Relaxed structures: Fm-3m Pt(110) on P21/c LaTaO4(100)

4 cells of Pt(110) on 1 of LaTaO4(100), with [1-10] along [010]; the film is strained by −0.1% and −0.9% in the plane and +1.1% along its normal. The learned potential PET-MAD placed the film on the substrate, for up to three pairs of terminations. DFT then relaxed up to 6 Å on each side of the interface, with the rest of the substrate held and the rest of the film rigid, and the same atoms of each slab alone.

The interface (La12O48Pt36Ta12), relaxed in r2SCAN+rVV10:
108
Lattice="5.5612 0 0 0 7.7989 0 0 0 48" pbc="T T F"
O 0.044 1.826 7.25
O 2.738 5.723 7.25
O 2.841 1.549 7.566
O 5.502 5.449 7.565
La 4.105 3.585 7.862
La 4.237 7.484 7.869
Ta 1.314 1.712 8.677
Ta 1.468 5.61 8.678
O 1.811 3.674 8.771
O 0.972 7.573 8.768
O 5.115 2.254 9.698
O 3.227 6.155 9.7
O 2.341 1.475 10.409
O 0.441 5.376 10.41
O 4.637 0.027 11.3
Ta 4.073 1.917 11.318
O 3.706 3.927 11.301
Ta 4.27 5.817 11.32
La 1.271 0.104 12.629
O 5.506 2.197 12.58
La 1.509 4.004 12.629
O 2.836 6.096 12.58
O 2.873 1.884 12.921
O 5.469 5.783 12.921
O 0.092 0.253 14.672
O 2.689 4.153 14.672
La 4.052 2.033 14.966
O 0.056 3.839 15.014
La 4.29 5.932 14.966
O 2.725 7.739 15.014
Ta 1.301 0.177 16.277
O 1.86 2.111 16.283
Ta 1.479 4.077 16.277
O 0.921 6.011 16.283
O 5.09 0.714 17.127
O 3.252 4.613 17.127
O 0.471 3.814 17.934
O 2.31 7.713 17.934
Ta 4.082 0.451 18.783
O 3.702 2.416 18.778
Ta 4.26 4.35 18.783
O 4.64 6.316 18.778
O 5.506 0.688 20.046
O 2.836 4.587 20.046
La 1.509 2.494 20.095
La 1.271 6.394 20.095
O 2.873 0.375 20.388
O 5.469 4.274 20.388
O 2.689 2.643 22.139
O 0.092 6.543 22.139
La 4.052 0.524 22.432
La 4.29 4.423 22.432
O 0.056 2.33 22.481
O 2.725 6.23 22.481
O 1.86 0.599 23.747
Ta 1.474 2.563 23.744
O 0.92 4.499 23.747
Ta 1.307 6.463 23.744
O 3.242 3.101 24.602
O 5.1 7 24.602
O 0.45 2.289 25.386
O 2.331 6.188 25.386
O 3.68 0.9 26.247
Ta 4.26 2.826 26.243
O 4.662 4.8 26.246
Ta 4.082 6.726 26.243
O 2.811 3.103 27.503
O 5.53 7.003 27.503
La 1.581 0.988 27.611
La 1.199 4.888 27.611
O 5.489 2.722 27.802
O 2.853 6.621 27.802
Pt 2.791 2.959 29.801
Pt 5.551 6.858 29.8
Pt 5.524 2.938 29.858
Pt 2.818 6.838 29.858
Pt 1.397 0.997 31.058
Pt 4.164 0.996 31.099
Pt 1.385 4.897 31.058
Pt 4.178 4.896 31.099
Pt 0.003 2.943 32.471
Pt 2.773 2.949 32.472
Pt 0.009 6.849 32.472
Pt 2.779 6.842 32.471
Pt 1.391 0.997 33.883
Pt 4.171 0.997 33.891
Pt 1.391 4.896 33.883
Pt 4.172 4.897 33.891
Pt 0 2.947 35.268
Pt 2.781 2.947 35.268
Pt 0 6.847 35.268
Pt 2.781 6.847 35.268
Pt 1.392 0.998 36.644
Pt 4.173 0.998 36.644
Pt 1.392 4.897 36.644
Pt 4.173 4.897 36.644
Pt 0.004 2.949 38.045
Pt 2.784 2.949 38.045
Pt 0.004 6.848 38.045
Pt 2.784 6.848 38.045
Pt 1.397 0.998 39.542
Pt 4.178 0.998 39.542
Pt 1.397 4.898 39.542
Pt 4.178 4.898 39.542
Pt 0.01 2.949 40.745
Pt 2.791 2.949 40.745
Pt 0.01 6.848 40.745
Pt 2.791 6.848 40.745

The strained slab of Fm-3m Pt(110) alone (Pt36), relaxed in r2SCAN+rVV10:
36
Lattice="5.5612 0 0 0 7.7989 0 0 0 24" pbc="T T F"
Pt 0.01 2.929 6.555
Pt 2.791 2.929 6.555
Pt 0.01 6.829 6.555
Pt 2.791 6.829 6.555
Pt 1.399 0.979 7.758
Pt 4.18 0.979 7.758
Pt 1.399 4.879 7.758
Pt 4.18 4.879 7.758
Pt 0.006 2.928 9.248
Pt 2.786 2.928 9.248
Pt 0.006 6.828 9.248
Pt 2.786 6.828 9.248
Pt 1.395 0.979 10.614
Pt 4.176 0.979 10.614
Pt 1.395 4.878 10.614
Pt 4.176 4.878 10.614
Pt 0.004 2.928 12.008
Pt 2.785 2.928 12.008
Pt 0.004 6.828 12.008
Pt 2.785 6.828 12.008
Pt 1.396 0.979 13.384
Pt 4.177 0.979 13.384
Pt 1.396 4.878 13.384
Pt 4.177 4.878 13.384
Pt 0.008 2.93 14.786
Pt 2.788 2.93 14.786
Pt 0.008 6.829 14.786
Pt 2.788 6.829 14.786
Pt 1.401 0.98 16.283
Pt 4.182 0.98 16.283
Pt 1.401 4.879 16.283
Pt 4.182 4.879 16.283
Pt 0.014 2.93 17.486
Pt 2.795 2.93 17.486
Pt 0.014 6.829 17.486
Pt 2.795 6.829 17.486
